Relaxed structures: Pm-3n Nb3Te(110) on R-3c Ga2O3(01-12)

2 cells of Nb3Te(110) on 3 of Ga2O3(01-12), with [001] along [01-1-1]; the film is strained by +1.3% and +0.7% in the plane and −0.5% along its normal. The learned potential PET-MAD placed the film on the substrate, for up to three pairs of terminations. DFT then relaxed up to 6 Å on each side of the interface, with the rest of the substrate held and the rest of the film rigid, and the same atoms of each slab alone.

The interface (60 Ga, 48 Nb, 90 O and 16 Te atoms), relaxed in r2SCAN+rVV10:
214
Lattice="0 5.3197 0 -14.9564 0 0 0 0 46.08" pbc="T T F"
O -13.194 0.865 7.102
O -8.208 0.865 7.102
O -3.223 0.865 7.102
O -14.223 3.525 7.103
O -9.237 3.525 7.103
O -4.252 3.525 7.103
Ga -12.637 2.64 7.528
Ga -7.651 2.64 7.528
Ga -2.666 2.64 7.528
Ga -14.779 5.299 7.527
Ga -9.793 5.299 7.527
Ga -4.808 5.299 7.527
O -10.928 1.434 8.092
O -5.942 1.434 8.092
O -0.957 1.434 8.092
O -11.503 4.095 8.091
O -6.517 4.095 8.091
O -1.532 4.095 8.091
Ga -12.418 0.275 8.903
Ga -7.432 0.275 8.903
Ga -2.447 0.275 8.903
Ga -10.014 2.933 8.903
Ga -5.028 2.933 8.903
Ga -0.043 2.933 8.903
O -13.243 2.186 9.335
O -8.258 2.186 9.335
O -3.272 2.186 9.335
O -14.172 4.846 9.334
O -9.186 4.846 9.334
O -4.201 4.846 9.334
O -11.696 0.429 10.688
O -6.71 0.429 10.688
O -1.725 0.429 10.688
O -10.737 3.087 10.688
O -5.751 3.087 10.688
O -0.766 3.087 10.688
Ga -12.466 2.326 11.06
Ga -7.48 2.326 11.06
Ga -2.495 2.326 11.06
Ga -14.954 4.985 11.058
Ga -9.968 4.985 11.058
Ga -4.983 4.985 11.058
O -13.976 1.133 11.816
O -8.991 1.133 11.816
O -4.005 1.133 11.816
O -13.444 3.793 11.816
O -8.458 3.793 11.816
O -3.473 3.793 11.816
Ga -9.971 2.605 12.581
Ga -4.986 2.605 12.581
Ga 0 2.605 12.581
Ga -12.464 5.265 12.581
Ga -7.478 5.265 12.581
Ga -2.493 5.265 12.581
O -11.707 1.842 12.918
O -6.722 1.842 12.918
O -1.736 1.842 12.918
O -10.727 4.502 12.918
O -5.742 4.502 12.918
O -0.756 4.502 12.918
O -13.22 0.101 14.346
O -8.235 0.101 14.346
O -3.249 0.101 14.346
O -14.2 2.76 14.346
O -9.215 2.76 14.346
O -4.229 2.76 14.346
Ga -12.464 1.997 14.683
Ga -7.478 1.997 14.683
Ga -2.493 1.997 14.683
Ga -9.971 4.657 14.683
Ga -4.986 4.657 14.683
Ga 0 4.657 14.683
O -10.951 0.809 15.447
O -5.966 0.809 15.447
O -0.98 0.809 15.447
O -11.484 3.469 15.447
O -6.498 3.469 15.447
O -1.513 3.469 15.447
Ga -9.971 2.281 16.212
Ga -4.986 2.281 16.212
Ga 0 2.281 16.212
Ga -12.464 4.941 16.212
Ga -7.478 4.941 16.212
Ga -2.493 4.941 16.212
O -13.22 1.518 16.549
O -8.235 1.518 16.549
O -3.249 1.518 16.549
O -14.2 4.178 16.549
O -9.215 4.178 16.549
O -4.229 4.178 16.549
O -10.727 2.437 17.977
O -5.742 2.437 17.977
O -0.756 2.437 17.977
O -11.707 5.097 17.977
O -6.722 5.097 17.977
O -1.736 5.097 17.977
Ga -12.464 1.674 18.314
Ga -7.478 1.674 18.314
Ga -2.493 1.674 18.314
Ga -9.971 4.333 18.314
Ga -4.986 4.333 18.314
Ga 0 4.333 18.314
O -9.004 0.499 19.014
O -8.461 3.165 19.013
O -13.975 0.466 19.098
O -4.001 0.478 19.099
O -3.475 3.127 19.078
O -13.436 3.164 19.053
Ga -9.95 1.948 19.814
Ga -0.007 1.937 19.808
Ga -12.433 4.606 19.836
Ga -7.478 4.614 19.798
Ga -4.988 1.956 19.9
Ga -2.534 4.597 19.851
O -11.701 1.167 20.167
O -6.709 1.205 20.183
O -1.73 1.169 20.218
O -10.749 3.846 20.217
O -5.764 3.84 20.213
O -0.796 3.825 20.181
O -14.141 2.19 21.487
O -9.196 2.168 21.487
O -8.215 4.84 21.481
O -3.328 4.698 21.607
O -4.227 2.151 21.668
O -13.212 4.847 21.717
Ga -12.524 1.381 21.834
Ga -7.614 1.274 21.937
Ga -14.932 3.84 21.904
Ga -9.741 3.933 21.914
Ga -2.434 1.303 21.966
Ga -5.21 3.949 22.028
O -0.983 5.24 22.694
O -5.992 0.141 22.832
O -11.635 2.644 22.822
O -10.839 5.315 22.848
O -6.612 2.662 22.903
O -1.373 2.666 22.912
Ga -2.582 4.035 23.242
Ga -12.321 4.307 23.392
O -3.232 0.935 23.648
Ga -5.063 1.684 23.659
O -9.297 3.491 23.828
O -8.38 0.837 23.869
O -4.306 3.601 23.992
O -14.047 3.86 24.098
O -13.804 1.34 24.317
Ga -0.252 0.044 24.459
Ga -10.821 2.363 24.53
Ga -6.898 5.09 24.529
Nb -7.842 2.475 25.011
Nb -9.995 5.099 24.958
Nb -0.451 2.604 25.182
Nb -2.858 0.272 25.405
Nb -12.87 1.156 26.113
Nb -5.127 3.706 26.053
Nb -12.845 3.885 26.104
Nb -5.373 1.117 26.463
Nb -9.924 2.536 27.035
Nb -2.477 2.547 27.083
Nb -8.165 5.243 27.053
Nb -0.718 5.226 27.092
Te -10.927 5.19 27.911
Te -14.669 2.548 27.996
Te -7.216 2.608 27.968
Te -3.445 5.166 28.115
Nb -11.85 2.53 28.881
Nb -4.374 2.548 28.937
Nb -13.736 5.206 28.893
Nb -6.289 5.182 28.928
Nb -9.058 1.204 29.828
Nb -9.077 3.871 29.848
Nb -1.556 1.224 29.869
Nb -1.574 3.871 29.874
Nb -13.734 2.531 30.776
Nb -6.256 2.531 30.776
Nb -11.867 5.193 30.775
Nb -4.389 5.193 30.775
Te -10.933 2.532 31.696
Te -3.454 2.532 31.696
Te -14.669 5.191 31.696
Te -7.191 5.191 31.696
Nb -8.129 2.533 32.615
Nb -0.651 2.533 32.615
Nb -9.994 5.191 32.616
Nb -2.516 5.191 32.616
Nb -12.8 1.203 33.544
Nb -5.322 1.203 33.544
Nb -12.8 3.863 33.545
Nb -5.322 3.863 33.545
Nb -9.994 2.533 34.486
Nb -2.516 2.533 34.486
Nb -8.129 5.193 34.483
Nb -0.651 5.193 34.483
Te -14.673 2.536 35.371
Te -7.195 2.536 35.371
Te -10.928 5.194 35.372
Te -3.45 5.194 35.372
Nb -11.918 2.534 36.324
Nb -4.44 2.534 36.324
Nb -13.68 5.197 36.326
Nb -6.202 5.197 36.326
Nb -9.06 1.204 37.164
Nb -1.582 1.204 37.164
Nb -9.062 3.865 37.164
Nb -1.583 3.865 37.164
Nb -13.824 2.53 38.102
Nb -6.346 2.53 38.102
Nb -11.773 5.195 38.102
Nb -4.295 5.195 38.102
Te -10.928 2.529 39.059
Te -3.449 2.529 39.059
Te -14.673 5.187 39.058
Te -7.195 5.187 39.058

The strained slab of Pm-3n Nb3Te(110) alone (48 Nb and 16 Te atoms), relaxed in r2SCAN+rVV10:
64
Lattice="0 5.3197 0 -14.9564 0 0 0 0 26.88" pbc="T T F"
Nb -7.819 2.368 6.603
Nb -0.341 2.368 6.603
Nb -10.18 5.028 6.603
Nb -2.702 5.028 6.603
Nb -12.738 1.045 7.516
Nb -5.26 1.045 7.516
Nb -12.74 3.705 7.516
Nb -5.261 3.705 7.516
Nb -9.866 2.374 8.093
Nb -2.388 2.374 8.093
Nb -8.133 5.034 8.093
Nb -0.655 5.034 8.093
Te -14.624 2.374 9.279
Te -7.146 2.374 9.279
Te -10.853 5.033 9.279
Te -3.375 5.033 9.279
Nb -11.773 2.373 10.11
Nb -4.295 2.373 10.11
Nb -13.704 5.034 10.11
Nb -6.226 5.034 10.11
Nb -9 1.044 11.055
Nb -1.522 1.044 11.055
Nb -8.999 3.704 11.055
Nb -1.521 3.704 11.055
Nb -13.672 2.373 11.991
Nb -6.194 2.373 11.991
Nb -11.805 5.035 11.99
Nb -4.327 5.035 11.99
Te -10.871 2.374 12.911
Te -3.392 2.374 12.911
Te -14.607 5.034 12.912
Te -7.129 5.034 12.912
Nb -8.067 2.376 13.831
Nb -0.589 2.376 13.831
Nb -9.932 5.034 13.832
Nb -2.454 5.034 13.832
Nb -12.738 1.045 14.76
Nb -5.26 1.045 14.76
Nb -12.738 3.705 14.761
Nb -5.26 3.705 14.761
Nb -9.932 2.375 15.701
Nb -2.454 2.375 15.701
Nb -8.067 5.036 15.699
Nb -0.589 5.036 15.699
Te -14.611 2.378 16.587
Te -7.133 2.378 16.587
Te -10.866 5.036 16.587
Te -3.388 5.036 16.587
Nb -11.857 2.376 17.54
Nb -4.378 2.376 17.54
Nb -13.618 5.039 17.542
Nb -6.14 5.039 17.542
Nb -8.998 1.047 18.38
Nb -1.52 1.047 18.38
Nb -9 3.707 18.38
Nb -1.521 3.707 18.38
Nb -13.762 2.372 19.318
Nb -6.284 2.372 19.318
Nb -11.711 5.037 19.317
Nb -4.233 5.037 19.317
Te -10.866 2.372 20.274
Te -3.387 2.372 20.274
Te -14.611 5.029 20.274
Te -7.133 5.029 20.274
